Relaxed structures from a DFT study of SiCl adsorbed on Si-terminated hexagonal MoSi2(10-11)

They can include metastable forms and reference structures, such as a clean host or a free molecule. Learned potentials proposed many of the starting structures, and made any amorphous part.

A slab (ClMo18Si43), relaxed in rev-vdW-DF2 with the first 27 atoms held:
62
Lattice="10.3614 0 0 -1.1248 10.3002 0 0 0 22.5" pbc="T T F"
Si 4.466 0.665 6
Si 9.451 2.389 6.018
Si 7.545 4.098 6
Si 2.169 5.822 6.018
Si 0.262 7.532 6
Si 5.248 9.255 6.018
Si 1.502 1.751 6.596
Si 4.58 5.184 6.596
Si 7.659 8.617 6.596
Si 7.383 1.099 7.139
Mo 5.476 2.832 7.148
Si 0.1 4.532 7.139
Mo 8.555 6.265 7.148
Si 3.179 7.965 7.139
Mo 1.273 9.699 7.148
Mo 9.818 0.487 7.717
Mo 2.536 3.92 7.717
Mo 5.614 7.354 7.717
Si 3.408 1.566 8.296
Mo 8.417 3.292 8.287
Si 6.487 4.999 8.296
Mo 1.134 6.726 8.287
Si -0.796 8.433 8.296
Mo 4.213 10.159 8.287
Si 0.491 2.657 8.839
Si 3.57 6.09 8.839
Si 6.649 9.524 8.839
Si 1.383 0.369 9.386
Si 6.369 2.093 9.432
Si 4.468 3.802 9.377
Si 9.439 5.515 9.413
Si 7.555 7.242 9.357
Si 2.16 8.979 9.428
Si 8.786 1.477 10.091
Si 1.49 4.913 10.102
Si 4.565 8.358 10.071
Mo 2.337 2.55 10.494
Mo 5.404 5.998 10.491
Mo 8.538 9.412 10.48
Si 4.289 0.835 10.597
Si 7.336 4.267 10.572
Si 0.047 7.633 10.55
Mo 2.505 7.083 11.144
Mo 6.752 0.187 11.197
Mo 9.775 3.628 11.166
Mo 5.25 3.049 11.613
Mo 8.311 6.467 11.585
Mo 1.11 9.873 11.658
Si 6.442 8.107 11.804
Si 0.378 1.305 11.871
Si 3.387 4.723 11.884
Si 7.653 2.45 12.231
Si 0.34 5.764 12.315
Si 3.556 9.294 12.255
Si 8.862 0.099 12.826
Si 3.2 1.737 12.848
Si 6.293 5.179 12.828
Si 1.517 3.502 12.878
Si 4.495 6.896 12.87
Si 9.144 8.491 12.851
Si 1.218 7.847 13.256
Cl 1.799 7.849 15.253

A slab (ClMo18Si43), relaxed in rev-vdW-DF2 with the first 27 atoms held:
62
Lattice="10.3614 0 0 -1.1248 10.3002 0 0 0 22.5" pbc="T T F"
Si 4.466 0.665 6
Si 9.451 2.389 6.018
Si 7.545 4.098 6
Si 2.169 5.822 6.018
Si 0.262 7.532 6
Si 5.248 9.255 6.018
Si 1.502 1.751 6.596
Si 4.58 5.184 6.596
Si 7.659 8.617 6.596
Si 7.383 1.099 7.139
Mo 5.476 2.832 7.148
Si 0.1 4.532 7.139
Mo 8.555 6.265 7.148
Si 3.179 7.965 7.139
Mo 1.273 9.699 7.148
Mo 9.818 0.487 7.717
Mo 2.536 3.92 7.717
Mo 5.614 7.354 7.717
Si 3.408 1.566 8.296
Mo 8.417 3.292 8.287
Si 6.487 4.999 8.296
Mo 1.134 6.726 8.287
Si -0.796 8.433 8.296
Mo 4.213 10.159 8.287
Si 0.491 2.657 8.839
Si 3.57 6.09 8.839
Si 6.649 9.524 8.839
Si 1.382 0.373 9.378
Si 4.475 3.794 9.366
Si 9.446 5.559 9.42
Si 7.547 7.234 9.39
Si 2.161 8.961 9.435
Si 6.379 2.08 9.455
Si 1.503 4.926 10.066
Si 4.581 8.322 10.076
Si 8.747 1.5 10.169
Si 4.246 0.837 10.549
Mo 2.343 2.568 10.481
Si 7.34 4.194 10.544
Mo 5.451 5.962 10.486
Mo 8.488 9.419 10.478
Si 0.073 7.71 10.596
Mo 9.836 3.684 11.114
Mo 6.667 0.141 11.151
Mo 2.534 7.049 11.202
Mo 5.266 3.038 11.626
Mo 8.372 6.45 11.626
Mo 1.031 9.926 11.617
Si 3.396 4.683 11.806
Si 0.282 1.313 11.893
Si 6.525 8.151 11.894
Si 0.445 5.875 12.236
Si 3.422 9.302 12.194
Si 8.786 0.082 12.85
Si 3.198 1.758 12.821
Si 1.464 3.457 12.841
Si 7.956 3.533 12.818
Si 4.633 6.976 12.839
Si 9.34 8.597 12.832
Si 6.068 5.111 12.856
Si 6.686 1.542 13.209
Cl 6.243 1.144 15.204

A slab (ClMo18Si43), relaxed in rev-vdW-DF2 with the first 27 atoms held:
62
Lattice="10.3614 0 0 -1.1248 10.3002 0 0 0 22.5" pbc="T T F"
Si 4.466 0.665 6
Si 9.451 2.389 6.018
Si 7.545 4.098 6
Si 2.169 5.822 6.018
Si 0.262 7.532 6
Si 5.248 9.255 6.018
Si 1.502 1.751 6.596
Si 4.58 5.184 6.596
Si 7.659 8.617 6.596
Si 7.383 1.099 7.139
Mo 5.476 2.832 7.148
Si 0.1 4.532 7.139
Mo 8.555 6.265 7.148
Si 3.179 7.965 7.139
Mo 1.273 9.699 7.148
Mo 9.818 0.487 7.717
Mo 2.536 3.92 7.717
Mo 5.614 7.354 7.717
Si 3.408 1.566 8.296
Mo 8.417 3.292 8.287
Si 6.487 4.999 8.296
Mo 1.134 6.726 8.287
Si -0.796 8.433 8.296
Mo 4.213 10.159 8.287
Si 0.491 2.657 8.839
Si 3.57 6.09 8.839
Si 6.649 9.524 8.839
Si 1.41 0.357 9.354
Si 6.347 2.102 9.428
Si 4.467 3.808 9.368
Si 9.432 5.55 9.425
Si 7.547 7.236 9.386
Si 2.17 8.96 9.42
Si 8.739 1.486 10.09
Si 1.471 4.922 10.087
Si 4.57 8.341 10.072
Mo 2.317 2.559 10.512
Mo 5.433 5.987 10.467
Mo 8.506 9.443 10.489
Si 4.284 0.832 10.593
Si 7.348 4.248 10.614
Si 0.084 7.689 10.609
Mo 9.775 3.639 11.117
Mo 6.727 0.16 11.178
Mo 2.522 7.059 11.169
Mo 5.237 3.068 11.611
Mo 8.359 6.486 11.637
Mo 1.092 9.882 11.607
Si 0.375 1.206 11.679
Si 3.406 4.731 11.796
Si 6.46 8.105 11.818
Si 3.493 9.255 12.235
Si 7.529 2.352 12.282
Si 0.414 5.82 12.273
Si 3.238 1.723 12.824
Si 6.292 5.184 12.826
Si 4.546 6.856 12.832
Si 9.407 8.598 12.837
Si 1.435 3.491 12.879
Si 7.619 10.275 12.869
Si 9.568 2.35 13.455
Cl 9.464 2.662 15.508

A slab (ClMo18Si43), relaxed in rev-vdW-DF2 with the first 27 atoms held:
62
Lattice="10.3614 0 0 -1.1248 10.3002 0 0 0 22.5" pbc="T T F"
Si 4.466 0.665 6
Si 9.451 2.389 6.018
Si 7.545 4.098 6
Si 2.169 5.822 6.018
Si 0.262 7.532 6
Si 5.248 9.255 6.018
Si 1.502 1.751 6.596
Si 4.58 5.184 6.596
Si 7.659 8.617 6.596
Si 7.383 1.099 7.139
Mo 5.476 2.832 7.148
Si 0.1 4.532 7.139
Mo 8.555 6.265 7.148
Si 3.179 7.965 7.139
Mo 1.273 9.699 7.148
Mo 9.818 0.487 7.717
Mo 2.536 3.92 7.717
Mo 5.614 7.354 7.717
Si 3.408 1.566 8.296
Mo 8.417 3.292 8.287
Si 6.487 4.999 8.296
Mo 1.134 6.726 8.287
Si -0.796 8.433 8.296
Mo 4.213 10.159 8.287
Si 0.491 2.657 8.839
Si 3.57 6.09 8.839
Si 6.649 9.524 8.839
Si 1.38 0.376 9.389
Si 6.369 2.121 9.418
Si 4.468 3.807 9.379
Si 9.452 5.502 9.413
Si 7.553 7.227 9.39
Si 2.149 8.983 9.417
Si 4.516 8.353 10.031
Si 8.771 1.462 10.085
Si 1.495 4.898 10.074
Mo 2.346 2.554 10.479
Mo 5.428 6.021 10.494
Si 0.082 7.657 10.519
Si 4.264 0.841 10.584
Si 7.364 4.275 10.594
Mo 8.503 9.379 10.557
Mo 6.666 0.235 11.102
Mo 2.506 7.043 11.144
Mo 9.79 3.604 11.194
Mo 5.263 3.067 11.617
Mo 1.102 9.91 11.613
Mo 8.346 6.463 11.662
Si 3.376 4.706 11.85
Si 6.359 8.184 11.757
Si 0.299 1.221 11.879
Si 0.394 5.819 12.224
Si 3.514 9.249 12.232
Si 7.653 2.402 12.252
Si 8.632 0.017 12.8
Si 3.234 1.736 12.825
Si 1.483 3.414 12.838
Si 6.268 5.144 12.81
Si -0.568 8.467 12.798
Si 4.518 6.896 12.85
Si 7.721 8.1 13.732
Cl 7.386 7.61 15.718
